Relaxed point defects in NaK7Sn8O12 (R3)

Each is one defect in a periodic cell, named by the atoms that it adds and removes. Nearby atoms may have rearranged, and its site needn't be the most stable one. Unless it was free, the lattice is the bulk crystal's, which may come from another functional.

Sn in place of one O atom (K14Na2O23Sn17, charge -2), loosely relaxed in r2SCAN:
56
Lattice="-5.8658 10.1599 0 -11.7316 0 0 0 6.7732 9.5889" pbc="T T T"
Sn -8.835 5.118 0.045
Sn -14.617 5.077 0.105
O -1.517 1.109 0.774
K -5.821 3.476 1.05
O -5.903 8.457 1.007
O -10.134 0.821 1.128
O -4.545 0.858 1.215
K -14.667 8.362 1.188
K -11.643 3.305 1.295
O -8.701 3.516 1.333
O -4.365 5.942 1.303
K -8.875 8.576 1.258
Sn -2.903 1.751 2.232
Sn -8.741 1.746 2.356
Sn -5.823 6.955 2.408
Sn -11.776 6.608 2.466
Na -5.078 10.07 3.09
O -10.231 7.457 3.463
O -13.204 7.638 3.543
O -11.884 4.857 3.595
K -2.967 5.19 3.628
O -4.406 7.88 3.602
K -8.932 4.976 3.727
K -11.524 10.027 3.684
O -16.023 12.464 3.742
Sn -7.632 10.098 4.118
Sn -5.922 3.414 4.829
Sn -14.591 8.458 4.8
Sn -5.794 13.369 4.873
Sn -9.08 8.074 5.13
O -4.33 4.239 5.826
O -7.293 4.439 5.945
K -11.875 6.544 5.919
K -5.857 6.863 5.953
O -11.851 11.862 5.97
O -2.952 6.885 6.135
O -10.723 8.979 6.194
K -14.65 11.97 6.151
O -16.167 14.366 6.153
K -9.029 12.012 6.307
Sn -3.132 5.141 7.217
Sn -5.872 10.304 7.206
Sn -11.852 10.263 7.297
Sn -14.639 15.208 7.258
Na -11.891 13.606 8.047
O -6.026 8.459 8.221
K -3.164 8.505 8.385
K -8.838 8.679 8.421
O -4.265 11.005 8.429
O -7.345 11.219 8.383
O -10.568 15.813 8.425
O -10.413 11.158 8.52
O -14.244 13.526 8.495
K -5.685 13.491 8.493
Sn -5.964 6.863 9.543
Sn -11.701 6.831 9.553

Sn in place of one O atom (K14Na2O23Sn17, charge +1, atomic moments summing to 0.6 μB), loosely relaxed in r2SCAN:
56
Lattice="-5.8658 10.1599 0 -11.7316 0 0 0 6.7732 9.5889" pbc="T T T"
Sn -5.947 10.224 0.204
K -6.033 3.542 0.973
O -5.993 8.424 1.11
O -4.381 5.883 1.247
K -14.669 8.33 1.19
K -8.943 8.531 1.199
O -16.022 10.874 1.217
K -11.664 3.348 1.262
O -8.833 3.499 1.263
O -10.464 10.952 1.251
O -7.427 11.023 1.537
Sn -3.304 2.126 2.086
Sn -8.759 1.769 2.343
Sn -5.788 6.851 2.413
Sn -11.727 6.685 2.476
Na -4.88 10.015 3.315
O -11.846 4.911 3.528
O -10.147 7.498 3.539
O -13.144 7.672 3.585
O -4.415 7.783 3.638
K -8.907 4.958 3.653
K -2.936 5.225 3.654
K -11.615 10.057 3.656
Sn -7.585 10.571 3.678
O -16.045 12.454 3.734
Sn -14.584 8.398 4.835
Sn -17.531 13.437 4.789
Sn -11.767 13.542 4.805
Sn -8.881 8.15 4.991
O -4.332 4.183 5.849
O -7.321 4.405 5.877
O -11.893 11.817 5.919
K -11.796 6.643 5.952
K -5.778 6.741 5.995
O -2.869 6.822 6.145
O -10.239 9.257 6.083
K -14.66 11.932 6.077
O -16.241 14.365 6.118
K -9.029 11.921 6.233
Sn -11.73 10.219 7.193
Sn -5.944 10.208 7.231
Sn -14.658 15.156 7.176
Sn -8.958 15.225 7.214
Na -11.866 13.537 8.011
O -6.028 8.412 8.261
O -4.358 10.988 8.297
O -7.426 11.166 8.324
K -3.158 8.418 8.361
O -14.322 13.561 8.446
O -10.496 15.82 8.442
K -8.861 8.61 8.472
O -10.511 11.264 8.484
K -5.788 13.504 8.456
Sn -5.985 6.782 9.521
Sn -2.961 11.836 9.564
Sn -8.898 11.902 9.585

Sn in place of one O atom (K14Na2O23Sn17, charge +3, atomic moments summing to 0.5 μB), loosely relaxed in r2SCAN:
56
Lattice="-5.8658 10.1599 0 -11.7316 0 0 0 6.7732 9.5889" pbc="T T T"
Sn -11.728 10.16 0.01
Sn -8.953 5.111 0.145
O -5.953 8.364 1.019
O -1.51 0.914 1.053
K -14.605 8.25 1.118
O -16.023 10.869 1.077
K -6.013 3.356 1.187
O -4.416 5.736 1.174
K -8.782 8.541 1.194
K -11.725 3.368 1.256
O -10.347 11.023 1.347
O -8.951 3.482 1.43
Sn -2.903 1.767 2.211
Sn -5.837 6.697 2.287
Sn -11.692 6.854 2.5
Sn -14.894 11.887 2.461
Na -5.001 9.505 2.672
O -11.811 5.063 3.531
O -4.442 7.546 3.55
K -2.966 5.204 3.624
O -10.108 7.691 3.621
O -13.167 7.79 3.555
K -8.883 5.098 3.679
K -11.785 10.186 3.701
O -16.606 12.265 3.748
Sn -6.51 10.784 4.547
Sn -2.992 8.384 4.76
Sn -11.765 13.567 4.842
Sn -11.788 3.555 4.864
Sn -8.88 8.461 5
O -4.36 4.199 5.926
O -7.34 4.445 5.862
K -11.809 6.849 5.94
K -5.765 6.726 6.003
K -14.699 11.943 5.986
O -11.924 11.856 5.984
O -2.878 6.842 6.103
O -16.201 14.389 6.073
O -10.255 9.335 6.155
K -9.098 11.965 6.326
Sn -3.05 5.107 7.198
Sn -14.635 15.136 7.198
Sn -11.778 10.283 7.276
Sn -6.025 10.207 7.426
Na -11.779 13.554 8.013
O -4.326 10.965 8.151
O -6.01 8.396 8.29
K -3.086 8.403 8.341
O -14.325 13.496 8.424
K -5.81 13.489 8.426
O -7.438 11.138 8.515
O -10.411 15.86 8.489
K -8.869 8.611 8.564
O -10.541 11.307 8.559
Sn -0.018 6.757 9.545
Sn -2.991 11.779 9.5

Sn in place of one O atom (K14Na2O23Sn17, charge -1, atomic moments summing to 0.6 μB), loosely relaxed in r2SCAN:
56
Lattice="-5.8658 10.1599 0 -11.7316 0 0 0 6.7732 9.5889" pbc="T T T"
Sn -8.847 5.12 0.029
Sn -2.912 5.068 0.076
O -1.541 1.091 0.815
O -10.125 0.813 1.142
K -5.85 3.473 1.065
O -5.938 8.471 1.051
K -14.663 8.358 1.19
K -8.863 8.601 1.218
O -10.399 11.023 1.232
K -11.635 3.316 1.287
O -8.706 3.529 1.328
O -4.38 5.925 1.289
Sn -2.934 1.82 2.2
Sn -8.736 1.766 2.357
Sn -5.803 6.94 2.408
Sn -11.745 6.659 2.464
Na -5.003 10.073 3.127
O -10.187 7.518 3.452
O -11.842 4.905 3.569
K -2.952 5.203 3.631
O -13.178 7.658 3.557
O -4.398 7.862 3.604
K -8.918 4.981 3.715
K -11.54 10.048 3.687
O -16.026 12.472 3.737
Sn -7.602 10.094 4.023
Sn -14.588 8.446 4.808
Sn -5.791 13.416 4.831
Sn -11.792 13.572 4.838
Sn -9.104 8.047 5.153
O -4.325 4.215 5.836
K -11.887 6.56 5.949
O -7.303 4.431 5.956
K -5.838 6.832 5.974
O -11.853 11.854 5.968
O -2.944 6.869 6.134
K -14.661 11.963 6.126
O -10.655 9.014 6.212
O -16.196 14.347 6.152
K -9.046 11.958 6.263
Sn -3.125 5.122 7.216
Sn -11.848 10.267 7.3
Sn -5.88 10.261 7.255
Sn -14.662 15.187 7.256
Na -11.902 13.64 8.035
O -6.037 8.433 8.251
K -3.151 8.481 8.38
O -4.298 10.997 8.396
O -7.369 11.199 8.358
O -10.555 15.804 8.436
K -8.851 8.658 8.455
O -10.417 11.149 8.517
O -14.27 13.515 8.49
K -5.729 13.498 8.489
Sn -11.707 6.835 9.586
Sn -5.949 6.839 9.566

Sn in place of one K atom (K13Na2O24Sn17, charge +1), loosely relaxed in r2SCAN:
56
Lattice="-5.8658 10.1599 0 -11.7316 0 0 0 6.7732 9.5889" pbc="T T T"
Sn -11.731 0.038 0.038
Sn -8.837 5.101 0.005
Sn -2.978 5.104 0.032
Sn -11.758 10.08 0.027
O -1.414 1.166 1.048
K -5.94 3.479 1.109
O -16.016 10.912 1.121
K -11.626 3.418 1.22
O -6.064 8.553 1.248
O -8.808 3.468 1.302
O -4.419 5.946 1.271
K -14.743 8.42 1.265
O -10.098 10.515 1.34
Sn -8.877 8.648 1.569
Sn -8.895 1.728 2.409
Sn -11.77 6.777 2.422
Sn -5.829 6.894 2.439
Sn -8.714 11.701 2.415
Na -5.68 10.104 3.201
O -10.064 7.752 3.295
O -8.26 9.857 3.37
K -8.889 5.028 3.641
O -11.717 5.068 3.556
O -13.177 7.73 3.584
K -2.933 5.214 3.676
O -4.534 7.895 3.683
K -11.731 10.117 3.671
O -16.305 12.405 3.676
Sn -11.714 3.401 4.797
Sn -5.885 3.399 4.806
Sn -8.778 8.415 4.843
Sn -2.936 8.452 4.847
O -7.321 4.406 5.873
K -11.781 6.743 5.929
O -11.922 11.823 5.892
O -10.141 14.263 5.854
K -5.797 6.752 6.043
O -10.174 9.373 5.961
K -14.703 11.93 6.039
O -2.921 6.82 6.129
K -8.849 11.851 6.076
O -16.206 14.358 6.115
Sn -11.657 10.248 7.161
Sn -14.631 15.132 7.209
Sn -8.984 15.23 7.247
Sn -5.876 10.132 7.314
Na -11.779 13.517 7.977
O -4.323 11.008 8.332
O -7.362 11.125 8.34
O -10.667 15.73 8.329
K -3.024 8.433 8.43
O -10.438 11.315 8.417
O -5.887 8.427 8.512
K -8.791 8.606 8.481
O -14.292 13.525 8.467
K -5.841 13.523 8.48

Sn in place of one Na atom (K14NaO24Sn17, charge +1), loosely relaxed in r2SCAN:
56
Lattice="-5.8658 10.1599 0 -11.7316 0 0 0 6.7732 9.5889" pbc="T T T"
Sn -11.717 10.144 0.009
Sn -5.91 10.22 0.094
O -10.114 0.76 0.999
K -5.897 3.389 1.007
O -4.481 5.965 1.126
O -8.733 3.44 1.197
K -11.592 3.502 1.231
K -8.916 8.463 1.225
O -10.168 10.932 1.173
K -14.73 8.388 1.257
O -1.209 1.102 1.511
O -6.098 8.672 1.52
Sn -8.845 1.726 2.334
Sn -5.867 6.733 2.414
Sn -8.878 11.815 2.447
Sn -11.788 6.785 2.487
Sn -6.178 10.135 3.221
O -10.212 7.62 3.538
O -11.874 5.043 3.58
K -8.934 5.016 3.618
O -13.252 7.749 3.568
O -8.405 10.104 3.622
O -16.124 12.663 3.586
K -2.945 5.172 3.659
O -4.525 7.456 3.739
K -11.721 10.067 3.653
Sn -11.696 3.368 4.764
Sn -8.849 8.406 4.832
Sn -3.043 8.377 4.813
Sn -11.76 13.539 4.798
O -7.35 4.375 5.848
O -11.922 11.775 5.841
K -11.791 6.754 5.91
O -10.184 14.26 5.888
K -8.873 11.8 6.024
K -14.703 11.911 5.967
K -5.819 6.682 6.068
O -10.217 9.284 6.074
O -16.252 14.365 6.125
O -2.886 6.824 6.179
Sn -5.874 10.126 7.214
Sn -11.672 10.256 7.189
Sn -14.647 15.108 7.19
Sn -8.939 15.204 7.209
Na -11.741 13.529 8.013
O -5.93 8.373 8.326
O -4.307 10.979 8.252
O -7.365 11.111 8.257
K -3.063 8.444 8.399
K -8.754 8.58 8.408
O -10.443 11.358 8.412
K -5.826 13.448 8.376
O -14.269 13.503 8.439
O -10.506 15.717 8.454
Sn -8.792 11.861 9.54
Sn -2.991 11.853 9.565

One O vacancy (K28Na4O47Sn32, charge +2), relaxed in r2SCAN:
111
Lattice="0 -13.5465 -4.7945 11.7316 6.7732 -4.7945 11.7316 -6.7732 4.7945" pbc="T T T"
Sn 11.72 -6.758 -9.545
K 14.594 -8.513 -8.327
Sn 11.794 -10.056 -7.174
Sn 8.824 -5.171 -7.184
Sn 14.57 -5.066 -7.183
Sn 5.87 -10.182 -7.133
Sn 17.597 -10.147 -7.106
Sn 11.704 0 -7.102
Na 11.748 -6.761 -6.397
K 5.925 -6.909 -6.055
O 7.417 -9.307 -6.047
O 16.101 -9.22 -6.048
O 11.672 -1.762 -6.046
K 8.709 -11.878 -5.915
K 20.43 -11.889 -5.935
K 2.951 -11.754 -5.93
K 14.672 -11.732 -5.923
O 13.032 -8.994 -5.91
O 9.157 -6.764 -5.92
K 17.691 -6.832 -5.917
O 13.039 -4.524 -5.919
K 14.55 -1.739 -5.919
K 8.823 -1.589 -5.929
K 11.783 3.321 -5.907
Sn 5.876 -13.537 -4.772
Sn 2.939 -8.489 -4.789
Sn 14.663 -8.467 -4.772
Sn 20.532 -8.452 -4.774
Sn 8.76 -8.407 -4.774
Sn 11.771 -3.381 -4.786
Sn 14.645 1.683 -4.755
Sn 11.739 -13.537 -4.748
Sn 17.591 -3.396 -4.748
Sn 8.775 1.655 -4.743
Sn 5.895 -3.668 -4.45
O 7.494 -2.694 -3.75
O 1.588 -12.817 -3.688
O 13.334 -12.822 -3.666
O 10.322 -12.524 -3.669
O 22.038 -12.503 -3.673
K 5.865 -10.163 -3.706
K 17.596 -10.157 -3.709
O 17.433 -5.127 -3.652
O 16.189 -2.357 -3.678
K 11.733 0 -3.679
O 11.557 5.056 -3.675
K 20.505 -15.16 -3.57
K 0.096 -10.169 -3.554
O 7.322 -7.434 -3.573
K 8.954 -5.11 -3.578
K 5.934 -0.071 -3.566
K 8.795 -15.143 -3.525
O 7.28 -12.72 -3.498
O 18.999 -12.71 -3.498
K 11.808 -10.165 -3.548
O 2.971 -10.094 -3.489
O 14.676 -10.09 -3.487
O 19.119 -7.66 -3.493
K 20.47 -5.139 -3.538
K 14.648 -4.997 -3.548
O 13.147 -2.547 -3.489
O 8.791 0.02 -3.456
K 17.673 -0.018 -3.548
O 13.241 2.543 -3.51
Sn 5.944 -6.467 -2.46
Sn 11.806 -16.845 -2.387
Sn 8.846 -11.951 -2.375
Sn 14.552 -11.815 -2.373
Sn 17.676 -6.708 -2.372
Sn 3.016 -1.853 -2.376
Sn 14.717 -1.79 -2.372
Sn 8.671 -1.706 -2.354
Sn 20.42 -1.663 -2.402
Sn 11.751 -6.774 -2.306
Na 11.732 -13.547 -1.596
Na 17.594 -3.392 -1.595
O 7.436 -16.111 -1.256
O 16.107 -16.014 -1.272
O 1.554 -5.941 -1.26
O 10.237 -5.818 -1.257
O 5.829 1.609 -1.266
O 17.533 1.629 -1.27
O 11.67 -8.527 -1.23
O 13.312 -5.956 -1.249
O 21.955 -5.839 -1.219
O 7.141 -5.452 -1.175
O 13.03 -15.782 -1.112
O 9.145 -13.557 -1.123
O 13.003 -11.302 -1.113
K 14.567 -8.507 -1.129
K 8.811 -8.344 -1.145
O 18.887 -5.633 -1.098
O 3.387 -3.444 -1.127
K 11.858 -3.442 -1.122
O 15.022 -3.404 -1.127
O 7.115 -1.212 -1.104
O 18.877 -1.134 -1.147
Na 5.848 -3.281 -0.941
Sn 11.736 -10.152 0.028
Sn 8.833 -5.055 0.029
Sn 14.674 -5.064 0.022
Sn 17.609 0.006 -0.008
O 16.174 -9.251 1.032
O 7.463 -9.435 1.096
K 11.752 -6.775 1.113
O 11.576 -1.724 1.126
K 14.498 -11.813 1.241
O 8.755 -6.71 1.248
K 14.605 -1.753 1.233
O 13.15 -9.356 1.343
O 13.255 -4.273 1.305

One O vacancy (K28Na4O47Sn32, charge +1, atomic moments summing to 0.5 μB), relaxed in r2SCAN:
111
Lattice="0 -13.5465 -4.7945 11.7316 6.7732 -4.7945 11.7316 -6.7732 4.7945" pbc="T T T"
Sn 11.742 -6.776 -9.554
K 8.785 -8.393 -8.353
K 14.605 -8.53 -8.326
Sn 11.803 -10.072 -7.173
Sn 8.849 -5.177 -7.183
Sn 14.578 -5.07 -7.175
Sn 5.875 -10.184 -7.13
Sn 17.6 -10.161 -7.11
Sn 11.712 -0.012 -7.106
Na 11.754 -6.77 -6.405
O 7.424 -9.322 -6.036
O 16.11 -9.231 -6.039
K 5.94 -6.91 -6.047
O 11.671 -1.771 -6.046
K 8.705 -11.887 -5.914
K 20.435 -11.893 -5.923
K 2.948 -11.756 -5.927
K 14.679 -11.741 -5.915
O 13.039 -9.007 -5.909
O 9.173 -6.786 -5.93
K 17.695 -6.844 -5.924
O 13.034 -4.528 -5.924
K 14.553 -1.744 -5.919
K 8.809 -1.598 -5.921
K 11.795 3.307 -5.909
Sn 5.872 -13.543 -4.769
Sn 11.734 -13.54 -4.75
Sn 2.945 -8.49 -4.779
Sn 14.668 -8.477 -4.766
Sn 20.534 -8.455 -4.775
Sn 8.766 -8.412 -4.763
Sn 11.766 -3.39 -4.779
Sn 17.599 -3.378 -4.758
Sn 8.777 1.658 -4.751
Sn 14.658 1.669 -4.758
Sn 5.893 -3.642 -4.517
O 1.604 -12.834 -3.678
O 13.328 -12.823 -3.671
O 10.318 -12.527 -3.666
O 22.055 -12.536 -3.678
K 5.869 -10.155 -3.702
K 17.609 -10.169 -3.694
O 17.44 -5.121 -3.684
O 7.494 -2.712 -3.716
O 16.189 -2.369 -3.67
K 11.729 -0.011 -3.683
O 11.575 5.039 -3.676
K 0.099 -10.185 -3.554
O 7.318 -7.466 -3.556
K 8.939 -5.121 -3.569
K 5.938 -0.089 -3.566
K 8.79 -15.145 -3.527
O 7.281 -12.724 -3.497
O 19.013 -12.725 -3.496
K 11.812 -10.172 -3.547
O 2.961 -10.107 -3.494
O 14.679 -10.102 -3.481
O 19.114 -7.661 -3.495
K 20.468 -5.144 -3.54
K 14.651 -4.999 -3.544
O 13.154 -2.553 -3.489
O 8.774 0.02 -3.472
O 13.255 2.519 -3.502
Sn 5.934 -6.413 -2.495
Sn 11.805 -16.844 -2.381
Sn 8.841 -11.949 -2.372
Sn 14.557 -11.833 -2.369
Sn 17.667 -6.696 -2.388
Sn 3.014 -1.856 -2.37
Sn 14.719 -1.792 -2.369
Sn 20.432 -1.667 -2.396
Sn 11.749 -6.779 -2.308
Sn 8.681 -1.703 -2.349
Na 11.736 -13.547 -1.599
Na 17.601 -3.393 -1.603
O 7.435 -16.116 -1.257
O 16.108 -16.02 -1.267
O 1.557 -5.953 -1.251
O 5.825 1.605 -1.265
O 17.542 1.621 -1.263
O 11.67 -8.532 -1.23
O 13.31 -5.96 -1.244
O 21.955 -5.857 -1.226
O 10.239 -5.831 -1.246
O 13.04 -15.777 -1.112
O 9.15 -13.56 -1.128
O 13.005 -11.301 -1.117
K 14.568 -8.518 -1.12
K 8.786 -8.329 -1.146
O 18.89 -5.636 -1.109
O 7.144 -5.487 -1.141
O 3.379 -3.452 -1.121
K 11.854 -3.449 -1.123
O 15.025 -3.407 -1.125
O 7.11 -1.209 -1.107
O 18.886 -1.141 -1.142
Na 5.863 -3.296 -1.006
Sn 11.732 -10.158 0.026
Sn 8.83 -5.057 0.032
Sn 14.675 -5.068 0.029
Sn 17.614 -0.004 0
O 7.468 -9.438 1.105
O 16.164 -9.268 1.057
K 11.756 -6.779 1.114
O 11.573 -1.725 1.126
K 14.509 -11.809 1.242
K 5.952 -6.795 1.241
K 14.603 -1.752 1.241
O 13.147 -9.363 1.342
O 8.769 -6.707 1.264
O 13.253 -4.264 1.302

One interstitial Na atom (K28Na5O48Sn32, charge +1), relaxed in r2SCAN:
113
Lattice="0 -13.5465 -4.7945 11.7316 6.7732 -4.7945 11.7316 -6.7732 4.7945" pbc="T T T"
Sn 11.73 -6.753 -9.515
K 8.786 -8.383 -8.287
K 11.83 -3.39 -8.302
K 14.602 -8.474 -8.245
Sn 11.822 -10.062 -7.159
Sn 5.899 -10.191 -7.073
Sn 8.848 -5.182 -7.122
Sn 14.565 -5.056 -7.127
Sn 11.725 0.046 -7.072
Sn 17.588 -10.161 -6.866
Na 11.737 -6.762 -6.356
O 7.434 -9.342 -5.962
O 11.703 -1.719 -6.009
K 8.74 -11.864 -5.872
O 17.47 -11.934 -5.885
K 20.422 -11.927 -5.862
K 2.954 -11.758 -5.896
K 14.642 -11.727 -5.865
O 19.198 -9.382 -5.894
O 16.115 -9.165 -5.885
O 13.041 -9.007 -5.872
K 5.961 -6.901 -5.916
O 9.177 -6.792 -5.877
K 17.704 -6.824 -5.865
O 13.016 -4.505 -5.885
K 14.563 -1.716 -5.892
K 8.848 -1.543 -5.918
K 11.76 3.344 -5.875
Sn 5.851 -13.589 -4.761
Sn 11.742 -3.356 -4.754
Sn 14.695 1.708 -4.751
Sn 11.734 -13.563 -4.718
Sn 17.6 -13.593 -4.673
Sn 2.951 -8.498 -4.748
Sn 14.616 -8.452 -4.665
Sn 8.813 -8.435 -4.702
Sn 20.558 -8.431 -4.665
Sn 17.569 -3.385 -4.721
Sn 8.76 1.695 -4.705
O 5.768 -5.102 -3.855
O 7.398 -2.609 -3.861
K 5.884 -10.167 -3.652
K 11.723 0.021 -3.65
O 1.592 -12.806 -3.645
O 13.327 -12.844 -3.641
O 10.333 -12.551 -3.615
O 22.048 -12.515 -3.637
K 17.594 -10.158 -3.62
K 8.767 -5.098 -3.579
O 17.41 -5.115 -3.641
K 2.921 -5.048 -3.578
O 16.157 -2.372 -3.638
K 5.888 -0.013 -3.582
O 11.564 5.073 -3.619
K 14.605 -15.328 -3.504
K 8.812 -15.187 -3.453
O 7.322 -12.834 -3.521
K 11.799 -10.196 -3.493
K 20.455 -5.125 -3.492
K 14.612 -4.988 -3.507
K 17.63 -0.04 -3.455
O 13.306 2.618 -3.528
O 19.015 -12.744 -3.422
O 2.966 -10.104 -3.448
O 14.629 -10.105 -3.432
O 7.429 -7.589 -3.392
O 19.113 -7.621 -3.433
O 13.12 -2.532 -3.442
O 8.708 0.083 -3.388
Sn 8.827 -11.991 -2.357
Sn 5.939 -6.57 -2.405
Sn 3.058 -1.869 -2.392
Sn 8.58 -1.717 -2.403
Sn 20.395 -1.648 -2.361
Sn 11.791 -16.859 -2.337
Sn 14.549 -11.845 -2.333
Sn 11.68 -6.797 -2.278
Sn 17.647 -6.673 -2.338
Na 5.867 -3.383 -2.314
Sn 14.693 -1.79 -2.327
Na 11.733 -13.561 -1.562
Na 17.581 -3.381 -1.564
O 16.119 -16.055 -1.212
O 11.659 -8.54 -1.161
O 1.584 -5.875 -1.242
O 10.152 -5.852 -1.239
O 13.237 -5.943 -1.22
O 21.96 -5.833 -1.159
O 5.857 1.56 -1.241
O 13.045 -15.8 -1.082
O 9.136 -13.579 -1.088
O 12.995 -11.326 -1.08
K 14.499 -8.49 -1.118
K 8.809 -8.409 -1.082
O 18.877 -5.593 -1.075
O 7.023 -5.284 -1.122
O 3.644 -3.455 -1.133
K 11.796 -3.459 -1.102
O 14.993 -3.412 -1.092
O 6.919 -1.441 -1.131
O 18.866 -1.124 -1.089
Sn 17.581 -10.158 -0.224
Na 5.863 -3.389 -0.098
Sn 8.769 -5.052 0.042
Sn 14.627 -5.08 0.048
Sn 11.741 -10.192 0.084
O 16.148 -9.215 0.947
K 11.714 -6.788 1.143
O 7.427 -9.447 1.166
O 11.574 -1.748 1.154
O 8.675 -6.706 1.267
O 13.222 -4.289 1.342
O 13.155 -9.414 1.411
